Relaxed structures from a DFT study of Mo substituting for Ru at the Σ3 (112)[1-10] symmetric tilt grain boundary in CsCl-type RuAl

They can include metastable forms and reference structures, such as a clean host or a free molecule. Learned potentials proposed many of the starting structures, and made any amorphous part.

A periodic cell (Al64MoRu63), relaxed in r2SCAN:
128
Lattice="11.9321 0 0 0 11.9321 0 0 0 11.9321" pbc="T T T"
Mo 0.108 0.147 0.003
Al 4.466 1.477 1.486
Al 7.454 1.478 1.487
Al 10.444 4.449 1.48
Al 1.486 4.453 1.487
Al 4.481 4.471 1.477
Al 7.45 4.465 1.48
Al 1.485 7.446 1.486
Al 4.472 7.442 1.482
Al 7.459 7.449 1.484
Al 10.444 7.447 1.479
Al 4.46 10.436 1.477
Al 7.457 10.434 1.478
Al 10.403 10.394 1.512
Al 10.322 1.534 1.59
Al 1.616 1.589 1.648
Al 1.537 10.337 1.565
Ru 0.002 11.928 2.879
Ru 3.028 3.02 3.028
Ru 5.963 2.973 2.984
Ru 8.918 3.004 3.011
Ru 11.921 2.979 2.984
Ru 2.981 5.954 2.982
Ru 5.968 5.961 2.974
Ru 8.948 5.953 2.976
Ru 11.928 5.952 2.972
Ru 3.006 8.915 3.004
Ru 5.962 8.939 2.975
Ru 8.939 8.93 2.989
Ru 11.92 8.929 2.986
Ru 2.993 11.908 2.99
Ru 5.962 11.919 2.974
Ru 8.934 11.906 2.991
Al 1.488 1.479 4.474
Al 4.48 1.47 4.48
Al 7.452 1.473 4.474
Al 10.44 1.474 4.468
Al 1.477 4.47 4.479
Al 4.498 4.49 4.495
Al 7.443 4.479 4.484
Al 10.444 4.47 4.48
Al 1.483 7.444 4.471
Al 4.482 7.438 4.479
Al 7.458 7.449 4.469
Al 10.438 7.443 4.472
Al 1.48 10.432 4.467
Al 4.481 10.43 4.481
Al 7.449 10.427 4.475
Al 10.449 10.439 4.464
Ru 2.986 2.977 5.963
Ru 5.968 2.967 5.964
Ru 8.945 2.971 5.963
Ru 11.928 2.968 5.963
Ru 2.975 5.961 5.964
Ru 5.976 5.972 5.964
Ru 8.949 5.96 5.963
Ru 11.929 5.962 5.964
Ru 2.978 8.937 5.963
Ru 5.968 8.936 5.964
Ru 8.953 8.942 5.963
Ru 11.928 8.942 5.963
Ru 2.977 11.919 5.963
Ru 5.97 11.919 5.963
Ru 8.952 11.919 5.963
Ru 11.931 11.922 5.962
Al 4.479 1.47 7.447
Al 1.478 4.469 7.447
Al 4.498 4.49 7.433
Al 7.444 4.479 7.443
Al 10.443 4.47 7.448
Al 4.481 7.439 7.448
Al 4.48 10.43 7.446
Al 1.488 1.479 7.452
Al 7.453 1.473 7.453
Al 10.44 1.474 7.458
Al 1.482 7.445 7.456
Al 7.459 7.449 7.458
Al 10.438 7.443 7.455
Al 1.48 10.433 7.459
Al 7.45 10.427 7.451
Al 10.449 10.438 7.461
Ru 3.028 3.019 8.9
Ru 5.963 2.973 8.943
Ru 8.918 3.003 8.917
Ru 11.922 2.978 8.943
Ru 2.981 5.954 8.945
Ru 3.004 8.916 8.923
Ru 8.94 8.931 8.938
Ru 11.921 8.929 8.94
Ru 2.994 11.908 8.937
Ru 8.934 11.906 8.935
Ru 5.968 5.961 8.953
Ru 8.949 5.953 8.951
Ru 11.929 5.952 8.954
Ru 5.962 8.94 8.951
Ru 0.002 11.928 9.042
Ru 5.962 11.919 8.953
Al 10.325 1.53 10.337
Al 1.614 1.585 10.28
Al 4.466 1.477 10.441
Al 7.454 1.477 10.44
Al 10.445 4.449 10.446
Al 1.486 4.452 10.44
Al 4.481 4.471 10.449
Al 7.45 4.464 10.446
Al 1.485 7.446 10.441
Al 4.472 7.442 10.444
Al 7.458 7.449 10.442
Al 10.445 7.448 10.447
Al 1.535 10.34 10.362
Al 4.461 10.434 10.449
Al 7.457 10.435 10.449
Al 10.407 10.396 10.415
Ru 0.005 2.744 11.929
Ru 2.979 2.973 11.929
Ru 5.961 2.966 11.929
Ru 8.948 2.974 11.928
Ru -0.001 5.933 11.929
Ru 2.973 5.952 11.929
Ru 5.969 5.962 11.929
Ru 8.954 5.952 11.929
Ru 2.982 8.934 11.929
Ru 5.961 8.943 11.93
Ru 8.946 8.935 11.928
Ru 0.001 8.996 11.93
Ru 2.802 11.93 11.93
Ru 5.949 11.923 11.93
Ru 9.01 11.926 11.929

A periodic cell (Al88MoRu87), relaxed in r2SCAN with the first 24 atoms held:
176
Lattice="8.4373 5.1668 0 -8.4373 5.1668 0 0 0 27.0687" pbc="T T T"
Al 1.055 0.953 0
Ru -3.164 3.517 0
Ru 1.055 3.517 0
Ru 5.273 3.517 0
Al -3.164 6.119 0
Al 1.055 6.119 0
Al 5.273 6.119 0
Ru 1.055 8.684 0
Ru -5.273 5.135 1.256
Ru -1.054 5.135 1.256
Ru 3.164 5.135 1.256
Ru 7.382 5.135 1.256
Al -1.054 2.572 1.362
Al 3.164 2.572 1.362
Al -1.055 7.739 1.362
Al 3.164 7.739 1.362
Al -1.054 2.572 25.707
Al 3.164 2.572 25.707
Al -1.055 7.739 25.707
Al 3.164 7.739 25.707
Ru -5.273 5.135 25.813
Ru -1.054 5.135 25.813
Ru 3.164 5.135 25.813
Ru 7.382 5.135 25.813
Ru 1.053 1.688 2.455
Al -3.165 4.278 2.517
Al 1.053 4.277 2.513
Al 5.272 4.278 2.517
Ru -3.165 6.855 2.454
Ru 1.053 6.854 2.455
Ru 5.272 6.854 2.454
Al 1.053 9.443 2.513
Al -1.059 0.89 3.742
Ru -5.275 3.468 3.734
Ru -1.055 3.468 3.735
Ru 3.162 3.468 3.734
Al -5.274 6.057 3.744
Al -1.057 6.057 3.744
Al 3.165 6.057 3.743
Ru -1.055 8.634 3.735
Al -3.166 2.589 4.914
Al 1.055 2.591 4.919
Ru -7.384 5.182 4.922
Ru -3.165 5.184 4.931
Ru 1.055 5.181 4.923
Ru 5.273 5.182 4.931
Al -3.166 7.759 4.92
Al 1.053 7.758 4.919
Ru -1.055 1.765 6.163
Al 3.164 4.348 6.166
Al -5.278 4.351 6.162
Al -1.051 4.352 6.164
Ru -5.273 6.933 6.165
Ru -1.058 6.933 6.164
Ru 3.163 6.932 6.163
Al -1.054 9.515 6.167
Ru -3.165 3.473 7.348
Al 1.055 0.876 7.352
Ru 1.054 3.463 7.362
Ru 5.273 3.466 7.368
Al 1.052 6.043 7.353
Al -3.164 6.058 7.375
Al 5.273 6.051 7.362
Ru 1.055 8.63 7.362
Al -1.075 2.648 8.603
Al 3.172 2.636 8.609
Ru -5.268 5.216 8.592
Ru -1.061 5.215 8.594
Ru 3.164 5.214 8.596
Ru 7.382 5.214 8.597
Al -1.062 7.803 8.609
Al 3.184 7.815 8.604
Ru 1.022 1.784 9.768
Al -3.165 4.326 9.768
Al 5.273 4.343 9.792
Al 1.045 4.356 9.784
Ru 5.274 6.932 9.795
Ru 1.087 6.951 9.769
Al 1.066 9.523 9.784
Ru -3.164 6.898 9.88
Al -1.058 0.951 11.001
Al -5.369 6.135 10.951
Al -0.961 6.134 10.953
Al 3.167 6.117 11.001
Ru 3.143 3.534 11.063
Ru -5.237 3.563 11.106
Ru -1.091 3.564 11.105
Ru -1.034 8.701 11.063
Al -3.164 2.643 12.184
Al 1.04 2.648 12.158
Al 1.068 7.815 12.159
Al -3.164 8 12.168
Ru -7.399 5.253 12.264
Ru 1.068 5.253 12.264
Ru 5.271 5.296 12.28
Mo -3.168 5.402 12.446
Ru -1.049 1.638 13.53
Al 3.156 4.22 13.529
Ru -5.258 6.784 13.474
Ru -1.072 6.784 13.475
Ru 3.155 6.805 13.529
Al -1.051 9.387 13.529
Al -5.385 4.163 13.58
Al -0.947 4.163 13.578
Ru -3.166 5.09 14.773
Ru 5.271 5.125 14.807
Ru -7.403 5.165 14.809
Ru 1.071 5.166 14.809
Al -3.164 2.505 14.903
Al 1.055 2.551 14.907
Al -3.164 7.682 14.886
Al 1.054 7.719 14.908
Al -1.065 0.861 16.049
Ru -5.266 3.447 16
Ru -1.062 3.448 16.001
Ru 3.171 3.443 15.98
Al -5.297 6.029 16.035
Al -1.034 6.03 16.035
Al 3.173 6.027 16.049
Ru -1.061 8.611 15.981
Ru 1.051 1.678 17.279
Al -3.163 4.236 17.31
Al 5.274 4.245 17.289
Al 1.057 4.254 17.279
Ru -3.165 6.827 17.252
Ru 1.057 6.845 17.28
Ru 5.273 6.835 17.283
Al 1.055 9.42 17.279
Al 3.166 2.563 18.449
Al -1.06 7.73 18.449
Al -1.057 2.565 18.462
Ru -5.272 5.144 18.463
Ru -1.055 5.144 18.463
Ru 3.163 5.137 18.467
Ru 7.384 5.137 18.468
Al 3.164 7.732 18.462
Al 1.055 0.817 19.707
Ru -3.165 3.399 19.717
Ru 1.056 3.401 19.703
Ru 5.271 3.397 19.705
Al -3.164 5.983 19.702
Al 1.054 5.983 19.707
Al 5.273 5.979 19.709
Ru 1.05 8.568 19.703
Ru -1.056 1.713 20.903
Al -5.278 4.3 20.898
Al -1.054 4.3 20.898
Al 3.163 4.299 20.9
Ru -5.273 6.882 20.901
Ru -1.055 6.882 20.9
Ru 3.164 6.881 20.903
Al -1.058 9.465 20.9
Al 1.053 2.55 22.148
Ru -7.385 5.141 22.14
Ru -3.166 5.141 22.138
Ru 1.052 5.141 22.14
Ru 5.271 5.14 22.14
Al 1.054 7.717 22.149
Al -3.165 2.548 22.156
Al -3.165 7.717 22.151
Al -1.058 0.861 23.325
Ru -5.275 3.439 23.331
Ru -1.055 3.439 23.331
Ru 3.162 3.438 23.331
Al -5.276 6.027 23.324
Al -1.058 6.028 23.324
Al 3.161 6.027 23.325
Ru -1.055 8.605 23.332
Ru 1.053 1.669 24.613
Al -3.165 4.258 24.552
Al 1.054 4.257 24.553
Al 5.272 4.257 24.552
Ru -3.166 6.836 24.614
Ru 1.052 6.836 24.614
Ru 5.271 6.835 24.615
Al 1.054 9.424 24.553

A periodic cell (Al88MoRu87), relaxed in r2SCAN with the first 24 atoms held:
176
Lattice="8.4373 5.1668 0 -8.4373 5.1668 0 0 0 27.0687" pbc="T T T"
Al 1.055 0.953 0
Ru -3.164 3.517 0
Ru 1.055 3.517 0
Ru 5.273 3.517 0
Al -3.164 6.119 0
Al 1.055 6.119 0
Al 5.273 6.119 0
Ru 1.055 8.684 0
Ru -5.273 5.135 1.256
Ru -1.054 5.135 1.256
Ru 3.164 5.135 1.256
Ru 7.382 5.135 1.256
Al -1.054 2.572 1.362
Al 3.164 2.572 1.362
Al -1.055 7.739 1.362
Al 3.164 7.739 1.362
Al -1.054 2.572 25.707
Al 3.164 2.572 25.707
Al -1.055 7.739 25.707
Al 3.164 7.739 25.707
Ru -5.273 5.135 25.813
Ru -1.054 5.135 25.813
Ru 3.164 5.135 25.813
Ru 7.382 5.135 25.813
Ru 1.053 1.671 2.453
Al -3.166 4.259 2.514
Al 1.053 4.259 2.514
Al 5.272 4.259 2.514
Ru -3.165 6.838 2.455
Ru 1.053 6.838 2.454
Ru 5.272 6.838 2.454
Al 1.053 9.426 2.514
Al -1.056 0.862 3.741
Ru -5.275 3.44 3.736
Ru -1.057 3.439 3.734
Ru 3.163 3.44 3.736
Al -5.276 6.029 3.74
Al -1.056 6.029 3.743
Al 3.162 6.029 3.74
Ru -1.056 8.607 3.736
Al -3.164 2.552 4.914
Al 1.051 2.552 4.914
Ru -7.383 5.142 4.925
Ru -3.166 5.144 4.925
Ru 1.056 5.143 4.926
Ru 5.272 5.143 4.925
Al -3.165 7.719 4.918
Al 1.053 7.719 4.918
Ru -1.056 1.711 6.161
Al -5.275 4.299 6.167
Al -1.055 4.297 6.157
Al 3.165 4.299 6.166
Ru -5.276 6.881 6.161
Ru -1.056 6.882 6.165
Ru 3.164 6.881 6.161
Al -1.055 9.466 6.166
Al 1.054 0.817 7.356
Ru -3.163 3.403 7.354
Ru 1.055 3.402 7.355
Ru 5.275 3.403 7.362
Al -3.17 5.987 7.355
Al 1.06 5.986 7.355
Al 5.273 5.984 7.356
Ru 1.053 8.569 7.363
Al -1.054 2.559 8.597
Al 3.161 2.564 8.603
Ru -5.276 5.14 8.598
Ru -1.055 5.141 8.58
Ru 3.167 5.14 8.598
Ru 7.382 5.135 8.604
Al -1.054 7.731 8.614
Al 3.169 7.731 8.602
Ru 1.052 1.671 9.784
Al -3.153 4.257 9.766
Al 1.046 4.257 9.767
Al 5.282 4.253 9.787
Ru -3.165 6.847 9.783
Ru 1.058 6.846 9.783
Ru 5.277 6.839 9.785
Al 1.048 9.419 9.787
Al -1.054 0.834 11.025
Ru -1.054 3.425 11.045
Al -5.274 6.047 11.019
Al -1.053 6.004 10.985
Al 3.166 6.047 11.018
Ru -5.255 3.474 11.055
Ru 3.148 3.474 11.055
Ru -1.054 8.569 11.124
Al -3.212 7.721 12.148
Al 1.104 7.721 12.146
Al -3.169 2.53 12.157
Al 1.06 2.53 12.157
Ru -3.149 5.154 12.243
Ru 1.04 5.154 12.242
Ru -7.368 5.146 12.268
Ru 5.257 5.146 12.268
Ru -1.056 1.609 13.54
Al -1.058 4.054 13.474
Al -5.241 4.255 13.539
Al 3.127 4.256 13.539
Ru -5.272 6.847 13.54
Ru 3.157 6.847 13.54
Al -1.058 9.412 13.531
Mo -1.053 6.684 13.666
Ru -7.375 5.27 14.796
Ru -3.044 5.334 14.755
Ru 0.922 5.338 14.754
Ru 5.259 5.268 14.797
Al -3.165 2.657 14.884
Al 1.055 2.658 14.884
Al -3.245 7.884 14.933
Al 1.137 7.888 14.933
Ru -1.054 8.657 15.949
Ru -1.054 3.532 15.982
Ru -5.234 3.561 16.009
Ru 3.126 3.561 16.009
Al -1.057 0.929 16.067
Al -5.265 6.128 16.054
Al 3.152 6.128 16.054
Al -1.059 6.099 16.247
Ru 1.052 1.771 17.27
Al -3.142 4.357 17.282
Al 1.034 4.358 17.282
Al 5.279 4.354 17.279
Ru -3.185 6.946 17.293
Ru 1.073 6.946 17.292
Ru 5.274 6.938 17.269
Al 1.052 9.521 17.279
Al -1.057 2.63 18.454
Al 3.146 2.641 18.474
Ru -5.27 5.214 18.466
Ru -1.055 5.2 18.533
Ru 3.161 5.214 18.466
Ru 7.383 5.206 18.469
Al -1.056 7.809 18.473
Al 3.179 7.808 18.473
Al 1.058 0.882 19.703
Ru -3.159 3.469 19.711
Ru 1.046 3.468 19.709
Ru 5.269 3.469 19.707
Al 5.272 6.05 19.703
Al -3.174 6.053 19.721
Al 1.065 6.052 19.72
Ru 1.055 8.634 19.706
Ru -1.054 1.76 20.903
Al -1.057 4.34 20.936
Al -5.274 4.35 20.902
Al 3.16 4.35 20.903
Ru -5.277 6.932 20.912
Ru -1.055 6.93 20.913
Ru 3.167 6.932 20.911
Al -1.056 9.512 20.904
Ru -7.385 5.183 22.14
Ru -3.17 5.184 22.148
Ru 1.056 5.184 22.147
Ru 5.272 5.182 22.14
Al -3.161 2.592 22.152
Al 1.051 2.593 22.151
Al -3.165 7.759 22.152
Al 1.055 7.76 22.151
Al -1.058 0.888 23.325
Ru -5.273 3.467 23.335
Ru -1.055 3.464 23.343
Ru 3.163 3.466 23.335
Al -5.28 6.056 23.33
Al -1.058 6.055 23.33
Al 3.164 6.055 23.329
Ru -1.055 8.634 23.336
Ru 1.052 1.687 24.616
Al -3.165 4.277 24.556
Al 1.055 4.277 24.556
Al 5.272 4.278 24.553
Ru -3.166 6.855 24.616
Ru 1.053 6.855 24.615
Ru 5.272 6.854 24.617
Al 1.054 9.444 24.553

A periodic cell (Al88MoRu87), relaxed in r2SCAN with the first 24 atoms held:
176
Lattice="8.4373 5.1668 0 -8.4373 5.1668 0 0 0 27.0687" pbc="T T T"
Al 1.055 0.953 0
Ru -3.164 3.517 0
Ru 1.055 3.517 0
Ru 5.273 3.517 0
Al -3.164 6.119 0
Al 1.055 6.119 0
Al 5.273 6.119 0
Ru 1.055 8.684 0
Ru -5.273 5.135 1.256
Ru -1.054 5.135 1.256
Ru 3.164 5.135 1.256
Ru 7.382 5.135 1.256
Al -1.054 2.572 1.362
Al 3.164 2.572 1.362
Al -1.055 7.739 1.362
Al 3.164 7.739 1.362
Al -1.054 2.572 25.707
Al 3.164 2.572 25.707
Al -1.055 7.739 25.707
Al 3.164 7.739 25.707
Ru -5.273 5.135 25.813
Ru -1.054 5.135 25.813
Ru 3.164 5.135 25.813
Ru 7.382 5.135 25.813
Ru 1.054 1.683 2.454
Al -3.163 4.272 2.514
Al 1.052 4.271 2.513
Al 5.272 4.272 2.515
Ru 5.272 6.85 2.454
Ru -3.166 6.85 2.453
Ru 1.054 6.85 2.454
Al 1.053 9.439 2.515
Al -1.057 0.88 3.742
Ru -5.273 3.458 3.731
Ru -1.055 3.458 3.737
Ru 3.16 3.458 3.731
Al -5.275 6.046 3.743
Al -1.057 6.046 3.736
Al 3.163 6.046 3.742
Ru -1.056 8.626 3.736
Al -3.164 2.577 4.918
Al 1.054 2.577 4.92
Ru -7.385 5.17 4.926
Ru -3.162 5.168 4.925
Ru 1.052 5.168 4.924
Ru 5.274 5.169 4.927
Al -3.17 7.743 4.91
Al 1.058 7.744 4.91
Ru -1.056 1.743 6.165
Al -5.271 4.329 6.159
Al -1.054 4.332 6.173
Al 3.161 4.328 6.159
Ru -5.274 6.909 6.164
Ru -1.055 6.918 6.152
Ru 3.165 6.91 6.162
Al -1.054 9.505 6.178
Ru 5.275 3.441 7.343
Ru 1.055 8.607 7.345
Al 1.048 0.857 7.361
Ru -3.166 3.443 7.359
Ru 1.058 3.443 7.361
Al -3.146 6.032 7.358
Al 1.037 6.032 7.357
Al 5.28 6.024 7.363
Al -1.054 2.622 8.595
Al 3.173 2.623 8.604
Ru -5.244 5.207 8.58
Ru -1.054 5.194 8.607
Ru 3.134 5.207 8.579
Al -1.054 7.771 8.588
Al 3.159 7.789 8.604
Ru 7.384 5.16 8.66
Al 5.18 4.319 9.7
Al 1.148 9.485 9.704
Ru 1.075 1.738 9.791
Al -3.17 4.316 9.777
Al 1.063 4.316 9.778
Ru -3.141 6.921 9.816
Ru 1.034 6.921 9.814
Ru 5.255 6.904 9.793
Al -1.053 1.162 10.954
Al -5.282 6.052 11.018
Al -1.053 6.111 11.028
Al 3.175 6.052 11.018
Ru -5.271 3.486 11.082
Ru 3.163 3.486 11.082
Ru -1.055 3.585 11.081
Mo -1.058 8.896 11.228
Al -3.162 2.589 12.178
Al 1.052 2.591 12.177
Ru -7.564 5.102 12.166
Ru 5.457 5.099 12.165
Al -3.253 7.676 12.231
Al 1.141 7.679 12.229
Ru -3.166 5.177 12.279
Ru 1.056 5.179 12.278
Ru -1.056 1.658 13.521
Al -5.321 4.225 13.523
Al 3.207 4.226 13.523
Ru -5.314 6.814 13.533
Ru 3.2 6.815 13.534
Ru -1.057 6.864 13.525
Al -1.055 4.242 13.562
Al -1.054 9.419 13.795
Ru -7.365 5.193 14.808
Ru -3.183 5.196 14.791
Ru 1.069 5.197 14.791
Ru 5.252 5.191 14.805
Al -3.156 2.59 14.898
Al 1.047 2.592 14.897
Al -3.176 7.758 14.923
Al 1.067 7.76 14.922
Al -1.056 0.875 16.044
Ru -5.254 3.483 15.996
Ru -1.054 3.474 15.991
Ru 3.147 3.483 15.996
Al -1.056 6.034 16.047
Al -5.277 6.064 16.064
Al 3.166 6.063 16.063
Ru -1.055 8.595 16.081
Ru 1.046 1.706 17.276
Al -3.158 4.284 17.284
Al 1.052 4.284 17.284
Al 5.262 4.292 17.27
Ru -3.165 6.871 17.288
Ru 1.054 6.871 17.287
Ru 5.28 6.872 17.277
Al 1.069 9.459 17.27
Al -1.056 2.589 18.461
Al 3.156 2.588 18.456
Ru -5.269 5.164 18.476
Ru -1.054 5.163 18.472
Ru 3.161 5.164 18.476
Ru 7.383 5.162 18.471
Al -1.056 7.744 18.501
Al 3.168 7.755 18.456
Al 1.055 0.84 19.706
Ru -3.165 3.423 19.707
Ru 1.053 3.424 19.708
Ru 5.265 3.426 19.704
Al -3.162 6.006 19.716
Al 1.053 6.006 19.716
Al 5.274 6.006 19.707
Ru 1.059 8.593 19.705
Ru -1.054 1.73 20.904
Al -5.274 4.316 20.905
Al -1.057 4.314 20.904
Al 3.16 4.316 20.906
Ru -5.275 6.898 20.903
Ru -1.055 6.894 20.917
Ru 3.165 6.898 20.903
Al -1.057 9.479 20.902
Ru -7.385 5.155 22.14
Ru -3.166 5.155 22.144
Ru 1.052 5.155 22.145
Ru 5.272 5.155 22.14
Al -3.166 7.732 22.15
Al 1.056 7.732 22.15
Al -3.164 2.564 22.152
Al 1.054 2.564 22.152
Al -1.058 0.87 23.326
Ru -5.274 3.448 23.334
Ru -1.056 3.447 23.334
Ru 3.163 3.448 23.334
Al -5.277 6.037 23.325
Al -1.058 6.035 23.333
Al 3.162 6.037 23.326
Ru -1.055 8.615 23.334
Ru 1.053 1.675 24.615
Al -3.164 4.264 24.555
Al 1.053 4.263 24.555
Al 5.273 4.264 24.553
Ru -3.167 6.843 24.615
Ru 1.054 6.843 24.615
Ru 5.272 6.841 24.615
Al 1.054 9.431 24.553

A slab (Al88MoRu87, net moment 5.6 μB), relaxed in r2SCAN with the first 24 atoms held:
176
Lattice="8.4373 5.1668 0 -8.4373 5.1668 0 0 0 38.54" pbc="T T F"
Al -1.054 2.571 17.3
Al 3.165 2.571 17.3
Al -1.054 7.738 17.3
Al 3.165 7.738 17.3
Ru -5.272 5.135 17.399
Ru -1.054 5.135 17.399
Ru 3.165 5.136 17.399
Ru 7.383 5.135 17.399
Al 1.055 0.956 18.665
Ru -3.163 3.521 18.657
Ru 1.055 3.522 18.657
Ru 5.274 3.521 18.657
Al -3.163 6.123 18.665
Al 1.055 6.123 18.665
Al 5.274 6.123 18.665
Ru 1.055 8.688 18.657
Ru -5.272 5.139 19.915
Ru -1.054 5.139 19.915
Ru 3.165 5.139 19.915
Ru 7.383 5.139 19.915
Al -1.054 2.576 20.02
Al 3.165 2.576 20.02
Al -1.054 7.743 20.02
Al 3.165 7.743 20.02
Al -3.165 2.477 6.499
Al 1.054 2.477 6.499
Ru -7.38 5.082 6.529
Ru -3.161 5.082 6.528
Ru 1.057 5.082 6.529
Ru 5.276 5.082 6.529
Al -3.165 7.644 6.499
Al 1.054 7.644 6.499
Ru -5.274 3.548 7.521
Ru -1.055 3.548 7.521
Ru 3.163 3.548 7.521
Ru -1.055 8.715 7.521
Al -1.052 0.948 7.648
Al -5.271 6.115 7.648
Al -1.052 6.115 7.648
Al 3.166 6.115 7.648
Ru 1.057 1.722 8.864
Al -3.163 4.295 8.901
Al 1.055 4.295 8.901
Al 5.274 4.295 8.901
Ru -3.162 6.889 8.864
Ru 1.056 6.889 8.864
Ru 5.275 6.889 8.864
Al 1.055 9.461 8.901
Al -1.053 2.615 10.022
Al 3.166 2.615 10.022
Al -1.053 7.782 10.022
Al 3.166 7.782 10.022
Ru -5.272 5.185 10.065
Ru -1.054 5.185 10.065
Ru 3.165 5.185 10.065
Ru 7.383 5.185 10.065
Al 1.056 0.852 11.297
Ru -3.163 3.433 11.286
Ru 1.055 3.433 11.286
Ru 5.274 3.433 11.286
Al -3.163 6.019 11.297
Al 1.056 6.019 11.297
Al 5.275 6.019 11.297
Ru 1.055 8.599 11.286
Ru -1.053 1.73 12.478
Al -5.273 4.315 12.492
Al -1.054 4.315 12.492
Al 3.164 4.315 12.492
Ru -5.272 6.896 12.478
Ru -1.054 6.896 12.478
Ru 3.165 6.896 12.478
Al -1.054 9.482 12.492
Al -3.163 2.566 13.734
Al 1.056 2.566 13.734
Ru -7.383 5.157 13.729
Ru -3.164 5.157 13.729
Ru 1.055 5.157 13.729
Ru 5.273 5.157 13.729
Al -3.163 7.733 13.734
Al 1.056 7.733 13.734
Al -1.056 0.875 14.908
Ru -5.273 3.45 14.921
Ru -1.054 3.45 14.921
Ru 3.164 3.45 14.921
Al -5.275 6.041 14.909
Al -1.056 6.041 14.909
Al 3.163 6.042 14.908
Ru -1.054 8.617 14.921
Al -3.164 4.267 16.141
Al 1.054 4.267 16.142
Al 5.273 4.267 16.141
Al 1.054 9.433 16.141
Ru 1.054 1.68 16.205
Ru -3.165 6.847 16.205
Ru 1.054 6.847 16.205
Ru 5.272 6.847 16.205
Ru 1.054 1.688 21.119
Ru -3.165 6.856 21.119
Ru 1.053 6.855 21.12
Ru 5.273 6.856 21.12
Al -3.164 4.278 21.18
Al 1.054 4.275 21.173
Al 5.273 4.278 21.179
Al 1.054 9.442 21.174
Al -1.058 0.877 22.401
Ru -5.275 3.458 22.396
Ru -1.053 3.457 22.397
Ru 3.163 3.458 22.393
Al -5.273 6.045 22.401
Al -1.059 6.044 22.401
Al 3.165 6.044 22.401
Ru -1.054 8.624 22.393
Al -3.164 2.584 23.588
Al 1.057 2.582 23.593
Ru -7.383 5.169 23.589
Ru -3.164 5.175 23.602
Ru 1.055 5.17 23.588
Ru 5.274 5.175 23.596
Al 1.053 7.748 23.593
Al -3.164 7.752 23.59
Ru -1.054 1.736 24.824
Al -5.279 4.319 24.824
Al -1.048 4.319 24.823
Al 3.163 4.317 24.822
Ru -5.268 6.902 24.824
Ru -1.058 6.902 24.824
Ru 3.166 6.903 24.825
Al -1.052 9.484 24.824
Al 1.057 0.851 26.02
Ru 5.275 3.447 26.046
Ru -3.162 3.45 26.037
Al 1.055 6.018 26.019
Al 5.275 6.034 26.041
Ru 1.06 3.435 26.052
Al -3.162 6.039 26.056
Ru 1.054 8.601 26.051
Ru -1.052 5.165 27.25
Al -1.073 2.596 27.256
Al 3.185 2.582 27.252
Ru -5.272 5.165 27.25
Ru 3.165 5.165 27.253
Ru 7.386 5.165 27.255
Al -1.071 7.749 27.251
Al 3.187 7.763 27.256
Ru 1.039 1.757 28.436
Ru 1.075 6.924 28.436
Al -3.162 4.319 28.48
Al 1.056 4.344 28.513
Al 5.275 4.342 28.497
Ru 5.276 6.904 28.486
Al 1.059 9.511 28.514
Ru -3.162 6.88 28.573
Al -1.038 0.871 29.636
Al -5.37 6.03 29.593
Al -0.953 6.031 29.594
Al 3.151 6.036 29.636
Ru 3.157 3.444 29.682
Ru -5.256 3.475 29.704
Ru -1.069 3.476 29.703
Ru -1.045 8.612 29.681
Al 1.064 2.613 30.868
Al -3.161 2.701 30.918
Al 1.049 7.779 30.869
Al -3.163 8.057 30.881
Ru -7.405 5.227 31.024
Ru 1.079 5.227 31.024
Ru 5.274 5.361 31.02
Mo -3.163 5.476 31.155
Ru -1.04 1.622 32.018
Al 3.188 4.219 32.031
Ru -5.09 6.688 31.974
Ru -1.234 6.688 31.973
Ru 3.154 6.791 32.017
Al -1.076 9.384 32.032
Al -5.436 4.122 32.141
Al -0.89 4.121 32.14
